Relaxed structures: amorphous SiO2/HfO2 with an oxide layer of 75% Ho and 25% B

Each slab has the added oxide between SiO2 below and HfO2 above. Learned potentials melted, quenched and relaxed it. DFT then relaxed only its middle, for up to 12 steps.

A slab (B2Hf24Ho6O108Si24), relaxed in r2SCAN:
164
Lattice="10.5 0 0 0 10.5 0 0 0 30" pbc="T T F"
O 4.485 0.013 5.22
O 4.401 7.62 5.283
O 4.502 2.638 5.766
Si 3.951 9.093 5.819
O 2.312 8.982 5.86
O 3.802 5.15 5.962
Si 5.057 1.201 6.217
O 6.688 1.162 6.382
O 2.048 3.235 6.594
Si 3.596 3.694 6.611
Si 4.222 6.594 6.563
O 0.42 6.954 6.997
Si 1.615 8.083 7.069
O 10.227 4.294 7.22
O 8.996 0.065 7.269
O 5.656 6.439 7.306
O 4.698 9.013 7.283
O 8.428 6.353 7.495
O 2.917 7.122 7.478
Si 7.608 0.792 7.698
O 4.47 0.941 7.734
Si 0.862 3.185 7.695
Si 9.959 5.845 7.736
O 0.477 1.61 7.878
O 0.916 9.347 7.87
Si 10.395 0.1 8.131
O 4.059 3.789 8.158
Si 6.963 6.134 8.198
Si 5.059 10.08 8.431
O 6.933 4.547 8.489
O 8.03 2.126 8.569
O 6.671 10.283 8.597
O 1.39 3.783 9.121
O 10.243 5.645 9.281
O 7.03 7.199 9.436
Si 7.319 3.307 9.495
O 9.762 10.36 9.572
Si 4.355 3.858 9.712
O 4.303 9.923 9.832
O 5.764 3.064 10.062
O 1.798 6.99 10.248
O 4.033 5.364 10.269
Si 0.232 6.63 10.424
O 9.542 7.695 10.406
O 3.43 2.775 10.512
Si 1.787 2.937 10.507
O 1.208 1.458 10.724
Si 7.923 7.664 10.73
O 8.115 3.561 10.886
Si 9.121 10.318 11.034
Si 3.177 6.539 11.058
O 7.876 9.238 11.214
O 4.023 7.858 11.307
O 8.465 1.223 11.366
Si 4.095 9.489 11.415
O 0.105 5.792 11.797
O 1.573 3.761 11.854
O 7.386 6.728 11.92
O 2.654 10.168 11.933
B 8.357 2.501 11.97
O 10.426 9.988 11.951
Si 1.226 0.463 12.066
Ho 5.158 2.138 12.327
O 5.359 9.908 12.278
O 2.651 6.003 12.508
O 9.562 2.997 12.669
Si 1.321 5.096 12.695
O 7.254 2.414 12.979
O 4.955 4.037 13.149
Ho 8.76 5.492 13.075
O 0.85 1.454 13.323
O 9.218 7.58 13.385
B 10.187 2.146 13.624
Ho 6.808 8.54 13.698
O 4.218 1.269 13.926
O 0.629 5.057 14.114
O 5.282 7.064 14.303
O 0.856 9.272 14.407
Si 9.921 8.506 14.509
O 7.451 4.67 14.699
Hf 5.088 5.203 14.689
O 9.545 2.05 14.82
O 8.651 9.514 14.909
Hf 7.665 2.659 15.026
Si 4.754 0.557 15.234
O 5.54 9.63 15.174
O 3.375 4.995 15.698
O 6.019 1.57 15.751
O 10.137 7.503 15.787
O 7.348 7.512 15.9
Ho 1.263 5.956 16.078
O 3.446 0.303 16.199
Hf 1.806 9.553 16.193
O 2.621 7.829 16.358
Ho 5.258 7.935 16.619
O 5.635 5.517 16.799
Ho 7.967 5.547 16.818
O 10.06 4.678 16.927
O 7.573 3.263 16.966
Hf 8.511 8.889 16.953
O 10.434 9.861 17.098
Hf 3.987 4.682 17.733
O 7.908 0.358 17.798
Hf 6.474 1.826 17.892
O 4.475 2.757 17.87
O 2.025 4.975 17.947
O 1.51 1.916 17.984
O 9.214 7.263 18.079
O 6.821 8.624 18.168
O 2.206 9.884 18.313
O 5.198 0.237 18.376
Hf 0.482 3.706 18.435
O 4.287 7.28 18.558
Hf 0.167 0.465 18.778
Hf 3.433 1.069 18.794
O 7.412 5.858 19.17
Si 8.928 6.444 19.407
O 9.883 2.213 19.485
Hf 2.916 8.416 19.606
O 9.981 5.223 19.711
Hf 7.124 10.005 19.702
O 4.359 4.878 19.802
O 6.74 1.689 19.893
O 9.184 9.872 19.943
Hf 5.59 6.597 20.055
O 1.511 3.541 20.215
O 1.175 7.973 20.294
O 1.275 0.503 20.474
O 4.009 2.103 20.522
O 3.679 10.052 20.5
O 6.675 8.237 20.741
O 9.204 7.246 20.817
O 3.892 7.383 21.183
Hf 3.159 3.921 21.313
Hf 0.386 2.191 21.382
Hf 10.407 9.114 21.637
Hf 5.756 2.054 21.706
Hf 0.055 5.687 21.739
O 6.372 5.874 21.768
O 6.559 0.073 21.865
O 2.015 5.443 22.01
Hf 2.918 0.352 22.245
O 10.108 3.777 22.291
Hf 7.78 7.395 22.326
O 10.066 0.609 22.388
O 2.166 2.28 22.417
O 4.8 3.904 22.519
O 1.633 9.407 22.549
O 7.588 2.484 22.583
O 0.546 7.318 22.797
Hf 2.637 7.476 22.8
O 8.722 9.075 22.944
O 8.844 5.817 23.033
O 4.634 1.095 23.069
Hf 8.356 0.733 23.503
Hf 5.441 5.617 23.542
O 3.754 9.209 23.501
Hf 5.674 9.66 23.482
Hf 8.48 3.86 23.718
O 6.239 7.688 23.653
O 3.687 6.349 24.044
O 6.826 4.619 24.516
O 9.079 2.204 24.622
O 6.914 0.041 24.673

A slab (B2Hf24Ho6O108Si24), relaxed in r2SCAN:
164
Lattice="10.5 0 0 0 10.5 0 0 0 29" pbc="T T F"
O 0.985 2.749 5.275
O 1.237 5.369 5.402
O 4.037 5.784 5.473
O 2.121 0.061 5.649
O 10.129 0.573 5.65
O 2.299 7.861 5.627
O 9.185 4.072 5.858
Si 1.067 1.28 5.984
O 7.373 2.01 6.037
Si 0.334 4.105 5.972
O 6.572 4.59 5.961
Si 2.515 6.272 5.95
O 6.233 7.219 6.021
O 8.583 8.67 5.955
Si 5.492 5.781 6.287
Si 7.741 3.559 6.489
Si 1.964 9.177 6.524
O 6.373 9.893 6.494
Si 9.562 9.841 6.563
Si 7.108 8.425 6.653
Si 7.122 0.737 7.052
O 0.416 9.106 7.074
O 8.574 0.166 7.579
O 1.441 1.63 7.553
O 0.587 4.054 7.573
O 2.531 6.176 7.568
O 5.068 5.57 7.847
O 2.905 9.26 7.85
O 7.752 3.458 8.144
O 3.155 3.699 8.118
O 7.347 8.009 8.213
O 6.284 1.317 8.309
Si 1.657 3.068 8.29
Si 3.575 5.255 8.402
Si 6.704 2.642 9.13
Si 2.863 9.668 9.43
O 5.182 2.888 9.621
Si 7.906 8.75 9.618
O 3.186 0.793 9.718
O 1.335 2.982 9.847
O 9.394 8.193 9.838
O 3.48 5.317 10.026
O 1.475 9.081 10.021
O 8.008 10.345 9.987
O 4.132 8.909 10.108
Si 4.324 1.731 10.478
O 7.511 2.394 10.489
O 6.649 8.415 10.663
O 9.881 1.593 10.848
Si 0.227 8.358 10.831
Si 8.327 1.086 10.966
O 5.287 0.524 11.144
Si 0.511 2.731 11.188
Si 5.287 9.345 11.153
O 0.552 6.813 11.27
Si 4.037 4.548 11.387
O 3.744 2.889 11.489
O 5.528 5.023 11.637
O 0.067 4.205 11.768
O 8.586 6.005 11.946
O 10.389 9.255 12.087
Si 10.143 5.792 12.172
Ho 6.652 6.679 12.336
O 8.078 0.802 12.527
O 1.257 2.061 12.454
O 5.155 8.693 12.594
O 3.126 5.08 12.684
Ho 10.275 0.527 13.205
O 0.105 5.79 13.756
O 7.576 8.118 13.764
O 2.788 7.459 13.852
Ho 0.857 3.649 14.026
Si 3.4 5.97 14.028
O 9.577 2.555 14.052
Ho 7.561 2.29 14.165
O 4.966 6.238 14.426
O 6.885 4.285 14.454
O 3.061 9.784 14.508
B 2.522 8.527 14.684
Ho 5.492 9.135 14.721
B 7.934 7.85 15.007
O 0.155 0.08 15.22
O 2.585 5.14 15.191
O 6.933 0.238 15.326
O 2.023 2.146 15.454
O 9.092 7.835 15.725
O 1.668 8.381 15.736
Hf 6.154 5.301 15.875
Ho 0.408 6.592 15.853
O 6.824 7.559 15.861
Hf 1.806 0.123 16.04
O 0.383 4.322 16.253
O 7.995 2.266 16.377
O 4.746 3.92 16.634
O 4.517 8.921 16.564
Hf 2.597 3.602 16.672
O 8.129 5.428 16.706
Si 7.585 0.722 16.75
Hf 9.246 3.731 17.314
O 8.659 10.288 17.534
Hf 8.039 7.378 17.605
O 6.296 0.946 17.8
O 3.388 1.829 17.772
O 10.175 2.077 17.919
O 6.098 6.349 17.879
O 3.119 6.743 17.975
O 9.994 6.924 18.045
O 1.465 10.281 18.065
Hf 4.678 7.961 18.208
Hf 5.242 2.717 18.299
O 2.104 4.125 18.465
O 6.996 3.713 18.578
O 6.79 8.664 18.721
Hf 10.031 0.614 19.038
O 9.773 4.487 19.047
Hf 2.902 0.567 19.332
O 4.328 9.564 19.374
O 4.62 4.21 19.515
Hf 2.889 5.543 19.5
Si 9.968 6.006 19.487
Hf 6.324 5.301 19.595
Hf 6.403 10.421 19.582
O 8.331 6.51 19.836
O 8.162 0.959 19.945
O 4.849 1.469 19.954
O 0.998 6.424 20.019
O 1.198 1.33 20.063
O 4.732 6.68 20.059
O 2.924 0.175 21.648
O 6.433 0.178 21.645
O 9.934 0.178 21.641
O 2.922 5.427 21.649
O 6.431 5.432 21.645
O 9.929 5.431 21.652
O 2.927 2.699 21.848
O 6.429 2.703 21.838
O 9.928 2.705 21.839
O 2.937 7.952 21.844
O 6.436 7.955 21.836
O 9.939 7.953 21.844
Hf 1.176 1.585 22.131
Hf 4.679 1.587 22.133
Hf 8.181 1.587 22.127
Hf 1.186 6.836 22.138
Hf 4.686 6.838 22.131
Hf 8.185 6.838 22.132
Hf 2.928 4.17 23.233
Hf 6.431 4.172 23.227
Hf 9.928 4.171 23.233
Hf 2.937 9.421 23.233
Hf 6.438 9.42 23.228
Hf 9.939 9.424 23.229
O 1.18 0.21 23.602
O 4.682 0.212 23.601
O 8.19 0.212 23.596
O 1.18 5.46 23.61
O 4.678 5.462 23.599
O 8.177 5.464 23.605
O 1.174 3.019 23.66
O 4.682 3.023 23.658
O 8.178 3.021 23.655
O 1.19 8.268 23.665
O 4.692 8.271 23.659
O 8.185 8.271 23.657

A slab (B2Hf24Ho6O108Si24), relaxed in r2SCAN:
164
Lattice="10.5 0 0 0 10.5 0 0 0 29" pbc="T T F"
O 5.09 1.649 5.21
O 2.459 2.173 5.226
O 3.092 10.142 5.193
O 7.808 2.2 5.475
O 2.63 7.328 5.5
Si 3.602 1.123 5.696
O 6.095 4.151 5.737
O 10.441 2.784 5.79
Si 6.279 2.517 5.927
O 2.141 4.635 5.883
O 0.182 6.115 5.946
O 9.418 0.23 5.954
Si 3.26 8.761 6.043
Si 1.507 3.139 6.122
Si 9.194 1.832 6.252
Si 1.749 6.162 6.276
O 4.846 8.746 6.266
O 8.343 5.433 6.383
O 9.32 8.074 6.51
Si 6.777 5.261 6.727
O 6.265 6.781 6.682
O 7.219 9.412 6.805
Si 9.443 6.507 6.881
Si 8.832 9.543 6.906
Si 6.088 8.315 7.173
O 3.617 1.126 7.326
O 6.202 2.205 7.526
O 2.619 8.9 7.521
O 1.699 2.822 7.717
O 8.988 1.961 7.876
O 1.749 6.509 7.883
O 6.53 4.688 8.227
Si 3.077 2.262 8.353
O 9.324 9.931 8.405
O 4.138 3.494 8.454
O 9.465 6.393 8.513
Si 5.746 3.326 8.604
Si 2.61 7.685 8.595
O 5.972 8.357 8.805
O 3.969 6.852 8.909
Si 9.179 0.903 9.106
O 2.427 1.974 9.832
O 0.371 4.27 9.845
O 10.467 1.48 9.901
Si 9.891 5.68 9.946
Si 5.164 7.449 9.87
O 1.931 8.262 9.895
O 6.102 2.844 10.065
O 8.035 0.801 10.233
Si 0.906 2.751 10.253
O 8.497 5.185 10.605
O 6.055 6.324 10.572
O 0.053 6.818 10.884
O 4.478 8.447 10.976
Si 1.411 7.692 11.355
Si 7.232 5.663 11.52
O 6.352 9.749 11.492
Si 5.76 3.02 11.646
Si 7.411 0.467 11.68
B 5.043 9.465 11.688
O 1.216 2.739 11.834
O 4.186 3.091 11.884
O 2.327 6.524 11.988
O 1.3 9.12 12.144
Ho 2.182 0.579 12.181
O 6.557 4.33 12.181
O 6.562 1.721 12.281
Ho 2.548 4.468 12.477
O 4.263 10.249 12.548
O 7.682 6.645 12.674
O 8.51 10.488 12.761
O 2.46 1.663 14.09
O 3.555 4.237 14.277
O 5.848 8.546 14.323
Hf 5.275 10.34 14.441
Si 8.631 10.354 14.411
Ho 7.371 7.14 14.638
O 5.033 2.029 14.75
Si 3.57 2.724 14.755
O 7.206 0.604 14.943
O 9.946 0.675 14.853
O 0.596 4.017 14.869
O 8.613 8.88 15.031
O 6.538 4.995 15.403
Ho 0.845 1.937 15.748
Ho 6.855 2.737 15.718
Si 10.064 4.531 15.95
O 9.357 5.997 16.05
O 4.06 10.115 15.959
O 8.974 3.27 16.088
O 3.015 2.758 16.279
B 5.569 5.081 16.346
O 4.89 6.218 16.654
O 5.413 3.917 17.181
O 0.201 4.223 17.494
O 2.4 8.205 17.687
O 2.095 1.122 17.781
O 10.042 1.22 17.752
O 7.462 1.601 17.771
O 7.537 8.164 17.831
O 10.011 8.434 17.763
Hf 3.422 10.009 17.784
Hf 8.957 6.655 17.958
Hf 3.693 2.904 18.139
O 2.853 4.825 18.117
O 7.941 4.782 18.087
Hf 8.908 10.011 18.122
Hf 9.052 3.003 18.239
Hf 3.692 6.734 18.169
O 4.717 1.025 18.401
O 4.736 8.663 18.626
O 10.426 6.261 19.238
Hf 1.25 4.726 19.382
O 5.266 6.318 19.427
Ho 1.004 8.264 19.394
Hf 0.984 1.185 19.467
Hf 6.341 1.447 19.452
Hf 6.485 4.738 19.474
Hf 6.407 8.107 19.472
O 5.216 3.176 19.625
O 10.454 3.025 19.691
O 7.388 10.052 19.71
O 10.13 10.12 19.694
O 2.467 2.899 19.829
O 7.754 2.975 19.94
O 2.457 6.519 19.919
O 7.764 6.548 19.918
O 2.39 10.087 19.857
O 1.315 1.269 21.559
O 6.564 1.264 21.571
O 1.31 4.765 21.56
O 6.56 4.759 21.573
O 1.312 8.266 21.561
O 6.561 8.255 21.573
O 3.844 1.264 21.755
O 9.092 1.262 21.765
O 3.84 4.768 21.757
O 9.087 4.759 21.773
O 3.841 8.266 21.757
O 9.09 8.261 21.768
Hf 2.726 3.015 22.038
Hf 2.725 6.516 22.041
Hf 2.726 10.016 22.041
Hf 7.975 3.009 22.06
Hf 7.975 6.51 22.059
Hf 7.979 10.011 22.055
Hf 0.067 1.263 23.15
Hf 5.31 1.262 23.152
Hf 0.067 4.76 23.152
Hf 5.308 4.763 23.154
Hf 0.065 8.262 23.151
Hf 5.309 8.262 23.154
O 1.363 3.015 23.517
O 6.605 3.009 23.532
O 1.361 6.513 23.518
O 6.606 6.508 23.532
O 1.361 10.018 23.516
O 6.605 10.012 23.522
O 4.163 3.015 23.568
O 9.42 3.009 23.585
O 4.163 6.516 23.573
O 9.421 6.513 23.581
O 4.162 10.014 23.576
O 9.419 10.014 23.581

A slab (B2Hf24Ho6O108Si24), relaxed in r2SCAN:
164
Lattice="10.5 0 0 0 10.5 0 0 0 29" pbc="T T F"
O 4.387 8.602 5.172
O 2.157 7.042 5.312
O 7.006 9.18 5.337
O 1.742 9.541 5.39
O 4.971 0.527 5.582
O 9.665 8.575 5.599
Si 2.89 8.423 5.747
Si 5.517 9.542 5.888
O 5.868 2.868 6.026
O 10.315 5.756 5.991
O 10.125 0.453 6.119
O 2.182 4.626 6.051
O 7.888 6.806 6.095
O 8.047 4.34 6.196
Si 8.16 8.385 6.17
Si 0.329 9.527 6.209
O 3.144 2.26 6.334
Si 1.388 6 6.289
Si 4.702 1.822 6.493
O 0.4 2.81 6.51
Si 8.85 5.644 6.66
Si 1.938 3.24 6.814
Si 7.188 3.207 6.918
Si 9.874 1.693 7.091
O 8.286 2.009 7.074
O 3.113 8.473 7.364
O 5.635 9.435 7.502
O 0.643 9.047 7.747
O 1.496 6.551 7.82
O 8.072 8.752 7.765
O 4.987 1.571 8.085
O 8.966 5.626 8.283
Si 1.843 8.073 8.288
O 1.97 3.516 8.399
O 6.578 3.609 8.388
O 10.328 1.296 8.576
Si 6.776 9.222 8.629
Si 5.433 2.716 9.2
O 7.726 10.436 9.357
O 4.274 3.859 9.539
Si 9.119 0.772 9.713
O 6.134 8.284 9.738
Si 2.659 3.691 9.819
Si 9.341 5.833 9.823
O 2.245 8.126 9.8
O 8.4 2.104 10.303
O 9.684 4.337 10.345
O 0.128 6.639 10.418
O 2.235 5.094 10.547
O 5.634 2.046 10.637
O 8.074 6.433 10.604
O 10.015 0.17 10.917
O 2.481 2.561 10.914
Si 8.725 3.369 11.181
Si 5.694 8.088 11.28
Si 2.623 8.435 11.315
Si 1.206 5.945 11.425
O 4.19 8.661 11.432
O 5.747 6.472 11.639
O 7.395 4.184 11.717
O 1.874 9.75 11.758
Si 7.252 5.831 11.884
Ho 4.253 2.805 12.078
O 2.172 7.081 12.176
Si 0.352 10.115 12.206
O 6.529 8.987 12.301
O 9.576 2.911 12.506
O 0.581 5.184 12.722
O 10.112 8.834 12.758
O 7.82 6.316 13.274
O 0.661 0.702 13.396
O 3.409 1.195 13.409
Si 0.11 3.818 13.513
Ho 8.274 8.391 13.616
O 5.874 2.446 13.724
O 1.541 3.075 13.768
Ho 5.35 10.44 13.757
O 4.371 4.282 13.923
O 7.575 0.2 14.052
Si 1.933 1.491 14.052
O 4.111 8.249 14.156
Ho 8.088 2.369 14.324
Ho 3.263 6.202 14.371
B 5.23 3.391 14.563
O 9.647 3.912 14.759
B 5.14 7.95 14.986
O 6.231 8.749 14.99
O 2.014 1.279 15.663
O 5.053 6.825 15.786
O 8.77 8.564 15.777
O 5.524 3.363 15.88
O 5.566 0.603 15.955
O 8.695 1.349 16.049
Hf 7.517 10.113 16.043
O 2.113 6.336 16.064
Hf 5.601 1.971 17.393
Hf 1.739 1.646 17.566
Ho 8.785 7.251 17.629
O 6.966 8.629 17.647
O 0.096 0.373 17.683
O 0.225 2.975 17.715
O 7.368 3.094 17.744
O 3.664 8.447 17.686
O 3.618 2.623 17.795
Hf 5.386 7.218 17.803
O 0.349 8.008 17.849
O 7.265 0.628 17.871
Hf 2.132 7.04 17.865
Hf 9.033 1.683 18.044
O 6.872 5.984 18.191
O 4.071 5.856 18.406
O 9.228 5.398 18.801
O 2.14 0.254 19.001
O 1.747 5.398 18.977
O 5.216 0.396 19.092
Hf 3.571 4.095 19.232
Hf 7.389 4.366 19.215
Hf 0.213 9.521 19.212
Hf 0.212 4.215 19.311
Hf 3.725 9.615 19.343
Hf 7.143 9.75 19.345
O 8.984 0.277 19.576
O 5.478 3.429 19.631
O 8.858 8.296 19.63
O 5.455 8.266 19.74
O 1.92 2.955 19.781
O 8.969 3.009 19.78
O 1.99 8.283 19.796
O 0.193 4.203 21.401
O 3.694 4.203 21.402
O 7.196 4.2 21.402
O 3.701 9.449 21.398
O 0.202 9.454 21.397
O 7.195 9.452 21.4
O 0.194 1.677 21.595
O 3.697 1.675 21.588
O 7.192 1.674 21.593
O 0.191 6.926 21.596
O 3.695 6.924 21.598
O 7.199 6.922 21.59
Hf 1.945 2.792 21.881
Hf 5.444 2.794 21.883
Hf 8.943 2.792 21.883
Hf 1.944 8.04 21.881
Hf 5.447 8.04 21.882
Hf 8.944 8.042 21.881
Hf 0.196 0.205 22.981
Hf 3.697 0.204 22.979
Hf 7.194 0.207 22.984
Hf 0.19 5.455 22.986
Hf 3.692 5.454 22.988
Hf 7.195 5.456 22.985
O 8.948 9.415 23.349
O 1.949 1.35 23.404
O 5.442 1.355 23.411
O 8.943 1.355 23.41
O 1.942 4.159 23.357
O 5.441 4.162 23.358
O 8.942 4.162 23.357
O 1.938 6.601 23.41
O 5.447 6.603 23.409
O 8.94 6.607 23.416
O 1.949 9.409 23.352
O 5.448 9.412 23.354

A slab (B2Hf24Ho6O108Si24), relaxed in r2SCAN:
164
Lattice="10.5 0 0 0 10.5 0 0 0 29" pbc="T T F"
O 1.002 2.716 5.242
O 2.104 0.169 5.305
O 2.278 7.878 5.264
O 9.487 4.816 5.359
O 1.642 5.239 5.371
O 3.65 2.209 5.507
O 10.461 9.365 5.566
Si 0.465 4.179 5.784
Si 1.547 9.244 5.846
Si 2.14 1.703 5.857
O 4.192 6.049 5.949
O 9.032 7.354 5.95
O 7.857 9.764 5.913
O 6.905 5.936 6.007
Si 2.596 6.413 5.969
O 5.622 3.816 6.106
Si 8.516 5.862 6.22
O 6.033 1.217 6.279
Si 9.152 8.893 6.378
Si 4.952 2.414 6.455
Si 5.515 5.344 6.622
Si 6.982 0.121 6.981
O 0.287 3.91 7.374
O 1.738 9.137 7.449
O 2.01 1.713 7.493
O 2.138 6.531 7.524
O 8.753 5.523 7.784
O 6.092 9.52 7.811
O 8.085 0.843 7.965
O 4.447 2.524 8.005
O 9.304 9.105 8.014
O 5.449 5.414 8.258
Si 2.284 7.912 8.346
O 3.814 0.083 8.373
Si 3.244 1.565 8.535
Si 9.769 4.477 8.475
O 3.886 8.082 8.595
Si 4.805 9.402 8.782
Si 8.872 10.299 9.004
O 8.746 3.457 9.21
O 0.022 5.288 9.65
O 1.496 7.893 9.745
O 10.101 0.403 9.912
Si 5.383 5.484 9.873
O 2.931 1.825 10.082
O 8.934 7.412 10.066
O 7.95 9.586 10.128
O 6.274 4.155 10.32
O 5.196 9.54 10.334
O 3.82 5.351 10.436
Si 7.838 3.817 10.511
O 6.021 6.761 10.572
Si 9.651 6.129 10.739
B 8.285 8.404 10.786
O 8.523 5.088 11.338
Si 1.296 7.822 11.346
O 7.93 2.477 11.352
Si 10.474 0.207 11.502
Si 2.762 1.457 11.638
O 0.231 6.685 11.801
O 0.667 9.249 11.813
Si 5.175 10.037 11.839
O 1.187 1.218 11.888
Si 3.394 5.811 11.95
O 2.738 7.358 11.995
O 6.379 0.548 12.117
O 8.061 8.271 12.095
O 3.669 0.166 12.15
O 9.167 0.522 12.442
Si 7.743 1.354 12.465
O 3.37 2.628 12.546
Ho 6.427 7.095 12.647
O 2.257 4.92 12.693
O 4.728 5.638 12.851
O 5.203 8.884 12.985
Si 2.619 3.631 13.617
O 7.394 2.12 13.847
O 1.282 2.925 14.152
Ho 5.721 4.152 14.29
Ho 3.818 9.495 14.622
O 6.53 6.18 14.721
O 3.696 3.849 14.792
O 2.3 0.242 15.197
O 8.547 4.429 15.282
Hf 1.059 1.643 15.628
O 9.905 0.636 15.727
Ho 8.216 2.273 15.802
B 9.794 4.621 15.836
O 10.163 5.913 16.108
O 5.099 10.101 16.071
O 6.18 3.18 16.206
O 10.341 3.398 16.291
Ho 7.856 6.303 16.33
O 9.005 8.031 17.614
Ho 10.192 10.029 17.744
O 1.151 1.522 17.791
O 8.861 1.697 17.887
O 6.557 5.232 17.899
O 3.878 8.209 17.896
O 6.441 8.176 17.906
O 1.113 8.278 17.9
Hf 5.345 3.355 17.994
O 4.026 4.979 17.956
Hf 5.224 9.893 18.002
O 6.07 1.328 18.141
O 1.163 4.834 18.148
O 9.095 4.849 18.062
Hf 10.444 6.582 18.227
Hf 10.276 3.194 18.44
Hf 5.032 6.652 18.485
O 3.592 2.839 19.083
O 3.579 10.323 19.139
Hf 2.42 8.392 19.413
O 8.809 10.108 19.4
Hf 2.313 1.315 19.509
Hf 7.635 1.341 19.476
Hf 2.59 4.791 19.472
Hf 7.805 8.345 19.457
Hf 7.795 4.922 19.588
O 6.338 3.299 19.811
O 8.962 6.665 19.761
O 8.871 3.124 19.923
O 3.609 6.614 19.873
O 1.142 6.665 19.937
O 6.356 9.989 19.916
O 1.129 10.103 19.912
O 1.156 3.082 20.005
O 6.378 6.632 20.027
O 2.275 1.374 21.621
O 7.522 1.37 21.609
O 2.278 4.872 21.628
O 7.525 4.877 21.612
O 2.275 8.367 21.621
O 7.524 8.369 21.616
O 4.995 1.363 21.809
O 10.251 1.373 21.811
O 5.001 4.866 21.818
O 10.252 4.869 21.815
O 4.999 8.363 21.816
O 10.25 8.37 21.809
Hf 0.869 3.121 22.11
Hf 6.112 3.115 22.093
Hf 0.869 6.62 22.106
Hf 6.118 6.616 22.104
Hf 0.867 10.12 22.101
Hf 6.113 10.115 22.099
Hf 3.531 1.362 23.206
Hf 8.778 1.369 23.195
Hf 3.534 4.863 23.211
Hf 8.779 4.869 23.198
Hf 3.531 8.361 23.207
Hf 8.781 8.37 23.198
O 2.239 3.114 23.585
O 4.683 3.109 23.628
O 7.487 3.122 23.561
O 9.927 3.118 23.631
O 2.239 6.622 23.583
O 4.683 6.611 23.634
O 7.488 6.621 23.577
O 9.928 6.622 23.625
O 2.239 10.119 23.573
O 4.682 10.112 23.631
O 7.487 10.125 23.567
O 9.928 10.12 23.624

A slab (B2Hf24Ho6O108Si24), relaxed in r2SCAN:
164
Lattice="10.5 0 0 0 10.5 0 0 0 29" pbc="T T F"
O 3.56 4.599 5.152
O 1.228 3.155 5.355
O 6.222 5.467 5.406
O 5.62 2.829 5.478
O 1.014 5.761 5.505
O 0.452 0.403 5.749
Si 5.069 4.354 5.798
Si 2.032 4.522 5.804
O 8.871 6.285 5.82
O 6.392 0.08 5.863
O 6.923 8.059 5.927
O 0.21 8.219 6.01
Si 7.275 6.494 6.161
Si 0.953 1.858 6.316
Si 10.4 6.647 6.306
Si 6.131 1.59 6.43
Si 7.186 9.444 6.742
Si 10.399 9.663 6.682
O 2.431 1.623 6.925
O 8.786 9.761 6.852
O 7.603 1.926 6.989
O 10.278 2.245 7.37
O 4.848 4.446 7.405
O 2.263 4.556 7.416
O 5.017 1.381 7.583
O 8.531 4.134 7.745
O 7.056 6.276 7.752
Si 8.781 2.547 7.877
O 0.083 6.417 7.916
Si 3.51 1.493 8.117
O 0.661 9.747 8.128
O 6.623 9.384 8.277
Si 3.548 4.322 8.374
Si 7.683 5.137 8.683
O 3.064 0.186 8.927
O 8.931 8.167 8.859
O 3.448 2.837 9.022
Si 9.825 6.901 9.26
Si 1.523 10.301 9.374
O 8.778 2.245 9.452
Si 7.692 9.017 9.475
O 6.69 4.279 9.601
O 3.546 5.399 9.576
O 8.747 5.792 9.751
O 0.526 0.966 9.912
O 8.425 10.319 10.052
Si 9.439 1.061 10.306
O 1.648 9.212 10.54
O 7.054 8.059 10.634
O 0.087 7.139 10.676
Si 4.08 5.562 11.102
Si 6.623 3.818 11.204
O 4.642 7.057 11.269
O 6.613 2.258 11.513
O 5.096 4.375 11.499
Si 0.798 8.34 11.602
O 5.284 9.65 11.72
Si 5.771 8.144 11.772
O 9.46 1.299 11.889
O 7.663 4.684 12.055
O 2.96 5.085 12.237
O 9.936 9.145 12.155
Ho 8.358 6.594 12.268
O 1.712 7.736 12.72
Ho 5.619 0.912 12.809
Si 9.647 0.088 12.934
O 3.992 2.357 13.106
O 6.549 7.547 13.063
Si 3.654 3.908 13.283
O 8.272 0.153 13.811
O 0.473 0.354 13.787
O 9.881 6.488 13.802
O 4.853 4.704 14.093
Ho 1.526 6.097 14.067
O 2.38 4.029 14.364
O 5.452 9.924 14.586
O 2.767 9.919 14.653
Si 1.202 10.144 15.052
B 8.154 10.143 15.14
O 8.206 8.777 15.218
B 4.656 5.058 15.393
O 0.475 8.794 15.5
Si 4.146 10.155 15.479
Hf 9.557 7.268 15.661
O 4.391 6.341 15.79
Ho 6.165 7.922 15.802
O 7.764 6.34 15.89
Ho 2.713 2.769 16.117
O 0.692 6.01 16.094
O 8.016 0.43 16.201
O 1.174 0.833 16.19
O 4.089 1.117 16.2
O 4.603 4.123 16.419
O 4.278 9.219 16.803
O 2.305 4.301 17.743
O 6.848 8.928 17.701
Hf 4.115 5.592 17.932
Ho 7.845 5.589 17.915
O 9.563 7.038 17.854
O 9.669 4.391 17.961
O 5.86 6.587 17.96
O 2.552 6.855 18.037
O 9.456 1.703 18.058
O 2.526 1.774 18.117
Hf 0.741 5.658 18.133
Hf 7.849 0.19 18.245
Hf 0.681 0.61 18.171
O 5.974 1.16 18.231
Hf 4.06 0.305 18.253
O 9.803 9.687 18.438
O 2.141 9.784 18.709
O 7.481 3.914 19.251
O 4.416 4.008 19.264
Hf 6.125 8.067 19.444
Hf 9.447 3.065 19.494
O 4.491 9.267 19.525
Hf 5.995 2.648 19.604
Hf 2.487 3.118 19.6
Hf 2.717 8.085 19.585
Hf 9.35 8.121 19.591
O 0.809 4.248 19.824
O 7.815 6.752 19.93
O 0.756 7.122 19.925
O 7.723 9.347 19.925
O 7.809 1.55 20.039
O 0.759 1.644 19.981
O 4.279 6.746 19.992
O 4.167 1.544 20.053
O 2.516 2.728 21.67
O 6.019 2.731 21.667
O 9.51 2.734 21.671
O 2.532 7.977 21.663
O 6.026 7.98 21.663
O 9.518 7.982 21.669
O 2.521 0.202 21.859
O 6.025 0.205 21.858
O 9.523 0.204 21.861
O 2.525 5.45 21.862
O 6.025 5.452 21.865
O 9.524 5.455 21.873
Hf 4.273 1.319 22.147
Hf 4.276 6.568 22.149
Hf 0.772 1.317 22.152
Hf 7.773 1.323 22.15
Hf 0.777 6.565 22.152
Hf 7.773 6.571 22.155
Hf 2.527 9.23 23.248
Hf 6.026 9.233 23.247
Hf 2.522 3.981 23.255
Hf 6.021 3.982 23.255
Hf 9.52 3.982 23.259
Hf 9.524 9.234 23.253
O 0.766 2.685 23.625
O 4.272 2.688 23.622
O 7.766 2.689 23.628
O 0.782 7.936 23.619
O 4.28 7.938 23.62
O 7.77 7.94 23.627
O 0.776 5.128 23.685
O 4.271 5.131 23.68
O 7.771 5.132 23.684
O 0.774 10.377 23.678
O 4.274 10.381 23.672
O 7.776 10.383 23.675
